Relaxed crystal structures

Hf2NbIn (Cmcm), relaxed in r2SCAN:
{"group": "Cmcm", "cell": {"a": 6.502, "b": 10.159, "c": 4.996}, "sites": [["In", "4c", 0, 0.1583, 0.25], ["Nb", "4c", 0, 0.6366, 0.25], ["Hf", "8g", 0.2483, 0.8996, 0.25]]}
